Relaxed surfaces of FeCrB2 (Pmc21)

Miller indices refer to the conventional cell with roughly a = 2.9 Å, b = 4.0 Å, c = 5.4 Å. A slab's termination, or an adsorbate's site, needn't be the most stable one. Unless it was free, the lattice is the bulk crystal's, which may come from another functional.

A (102) slab (24 B, 12 Cr and 12 Fe atoms, net moment 20.2 μB), relaxed in PBEsol with the first 16 atoms held:
48
Lattice="4.0701 0 0 0 7.9442 0 0 0 24.8972" pbc="T T F"
B 1.456 1.698 11.102
B 2.615 5.671 11.102
Cr 1.524 3.818 11.245
Cr 2.546 7.79 11.245
Fe 3.524 2.228 11.671
Fe 0.546 6.201 11.671
B 0.514 0.375 11.814
B 3.556 4.348 11.814
B 2.615 3.545 13.084
B 1.456 7.517 13.084
Cr 1.524 1.692 13.226
Cr 2.546 5.665 13.226
Fe 3.524 0.103 13.652
Fe 0.546 4.075 13.652
B 3.556 2.222 13.795
B 0.514 6.194 13.795
B 2.527 1.984 7.17
B 1.543 5.957 7.17
Cr 1.526 0.102 7.46
Cr 2.544 4.074 7.46
B 3.523 0.649 7.662
B 0.547 4.621 7.662
Fe 0.508 2.456 7.756
Fe 3.563 6.428 7.756
B 1.424 3.835 9.121
B 2.646 7.807 9.121
Cr 2.528 1.983 9.288
Cr 1.542 5.955 9.288
Fe 0.535 0.408 9.666
Fe 3.535 4.381 9.666
B 0.494 2.511 9.832
B 3.576 6.483 9.832
B 2.597 1.413 15.061
B 1.474 5.385 15.061
Cr 2.543 3.517 15.245
Cr 1.527 7.489 15.245
Fe 0.535 1.957 15.585
Fe 3.535 5.929 15.585
B 3.513 0.079 15.782
B 0.558 4.051 15.782
Cr 2.529 1.458 17.13
Cr 1.541 5.43 17.13
B 1.474 3.286 17.276
B 2.597 7.258 17.276
Fe 3.536 3.843 17.41
Fe 0.534 7.816 17.41
B 0.464 1.937 17.705
B 3.606 5.909 17.705

A (112) slab (24 B, 12 Cr and 12 Fe atoms, net moment 23.2 μB), relaxed in PBEsol with the first 16 atoms held:
48
Lattice="5.0008 0 0 -1.6246 7.1911 0 0 0 24.1574" pbc="T T F"
Fe 2.868 3.463 10.703
B 3.739 5.396 10.845
B 4.497 2.113 11.068
Cr 0.396 4.031 11.226
Fe 0.445 6.641 11.181
B 2.887 1.407 11.295
B 2.128 5.265 11.575
Cr 4.541 0.045 11.673
Fe 1.18 1.908 12.484
B 2.051 3.84 12.627
B 2.809 0.557 12.849
Cr 3.709 2.476 13.008
Fe 3.757 5.086 12.962
B -0.426 7.043 13.076
B 0.44 3.71 13.356
Cr 1.228 5.681 13.455
B 3.707 1.336 7.29
Fe 1.336 6.567 7.376
B 2.923 5.194 7.5
Fe 0.33 2.536 7.734
B 1.363 4.484 7.688
B 2.054 1.218 7.791
Cr -1.342 7.189 7.775
Cr 2.875 3.143 8.182
Fe -0.429 5.007 8.756
B 0.395 6.979 9.048
B 1.163 3.69 9.279
Fe 3.73 0.981 9.428
B -0.454 3 9.532
Cr 2.09 5.588 9.478
B -1.176 6.804 9.801
Cr 1.218 1.616 9.866
Fe 4.496 0.344 14.303
B 0.356 2.284 14.392
B -0.499 6.166 14.618
Fe 2.059 3.519 14.711
Cr 2.044 0.909 14.772
B 2.883 5.469 14.865
B 3.78 2.125 15.146
Cr -0.48 4.118 15.329
Fe 1.2 6.007 15.981
B 3.709 0.706 16.378
Fe 0.475 1.936 16.394
B 2.688 4.661 16.447
Cr -1.218 6.555 16.489
B 1.149 3.904 16.646
B 2.047 0.618 16.904
Cr 2.824 2.583 16.867

A (021) slab (24 B, 12 Cr and 12 Fe atoms, net moment 24.6 μB), relaxed in PBEsol with the first 16 atoms held:
48
Lattice="2.9055 0 0 0 11.5732 0 0 0 24.6944" pbc="T T F"
B 0 1.765 10.95
B 0 4.708 11.082
Fe 0 6.835 11.254
Fe 0 9.755 11.325
Cr 1.453 0.338 11.559
Cr 1.453 3.233 11.563
B 1.453 5.396 11.83
B 1.453 8.293 11.839
B 0 8.267 12.855
B 0 11.21 12.988
Fe 0 1.764 13.159
Fe 0 4.684 13.23
Cr 1.453 6.841 13.464
Cr 1.453 9.735 13.468
B 1.453 0.325 13.735
B 1.453 3.222 13.744
B 0 0.297 7.342
B 0 3.215 7.336
Fe 0 5.312 7.588
Fe 0 8.324 7.64
Cr 1.453 1.721 7.734
B 1.453 3.898 7.776
Cr 1.453 10.5 7.783
B 1.453 6.863 7.977
B 0 6.817 9.041
B 0 9.778 9.178
Fe 0 0.315 9.422
Fe 0 3.265 9.421
Cr 1.453 5.385 9.643
Cr 1.453 8.289 9.641
B 1.453 1.798 9.917
B 1.453 10.456 9.926
B 0 3.177 14.757
B 0 6.149 14.875
Fe 0 8.254 15.108
Fe 0 11.225 15.129
Cr 1.453 4.671 15.328
Cr 1.453 1.759 15.384
B 1.453 6.817 15.662
B 1.453 9.747 15.665
B 0 9.758 16.711
Fe 0 3.336 16.984
Fe 0 6.006 17.001
B 0 1.236 17.148
Cr 1.453 11.35 17.136
Cr 1.453 8.3 17.249
B 1.453 1.911 17.528
B 1.453 4.681 17.454

A (101) slab (16 B, 8 Cr and 8 Fe atoms, net moment 18 μB), relaxed in PBEsol with the first 12 atoms held:
32
Lattice="4.0701 0 0 0 6.147 0 0 0 24.1567" pbc="T T F"
B 2.615 5.955 10.248
Fe 0.546 0.493 10.616
Cr 1.524 4.247 10.981
B 3.556 4.932 11.348
B 1.456 2.195 11.528
Fe 3.524 2.88 11.896
Cr 2.546 0.487 12.261
B 0.514 1.172 12.628
B 2.615 4.582 12.809
Fe 0.546 5.267 13.176
Cr 1.524 2.874 13.541
B 3.556 3.559 13.908
Cr 2.587 3.21 7.291
B 0.564 3.845 7.545
B 2.545 1.189 7.698
Fe 0.535 1.825 8.171
Cr 1.497 5.639 8.475
B 3.505 0.112 8.641
B 1.478 3.577 8.993
Fe 3.532 4.242 9.316
Cr 2.541 1.859 9.746
B 0.51 2.545 10.081
B 1.458 0.83 14.072
Fe 3.524 1.518 14.393
Cr 2.537 5.27 14.808
B 0.509 5.919 15.159
B 2.619 3.27 15.546
Fe 0.56 3.884 15.676
Cr 1.528 1.511 16.022
B 3.593 2.167 16.452
B 1.442 5.642 16.606
Fe 3.498 0.175 16.802
